Relaxed structures: Sc2MnCo3

In Sc2MnCo3, a fraction x of the Mn atoms was replaced by Cr. Every composition used one cell of 12 atoms with 2 of these sites, and the atoms and the lattice relaxed.

Sc2MnCo3 (P-3m1), spin-polarized, relaxed in PBEsol (VASP):
{"group": "P-3m1", "cell": {"a": 4.217, "c": 5.183}, "sites": [["Co", "1b", 0, 0, 0.5], ["Co", "2d", "1/3", "2/3", 0.1589], ["Mn", "1a", 0, 0, 0], ["Sc", "2d", "1/3", "2/3", 0.6805]]}

Sc2CrCo3 (C2/m), spin-polarized, relaxed in PBEsol (VASP):
{"group": "C2/m", "cell": {"a": 7.29, "b": 4.207, "c": 5.214, "beta": 90.01}, "sites": [["Co", "2c", 0, 0, 0.5], ["Co", "4i", 0.1666, 0.5, 0.8503], ["Cr", "2a", 0, 0, 0], ["Sc", "4i", 0.1667, 0.5, 0.324]]}
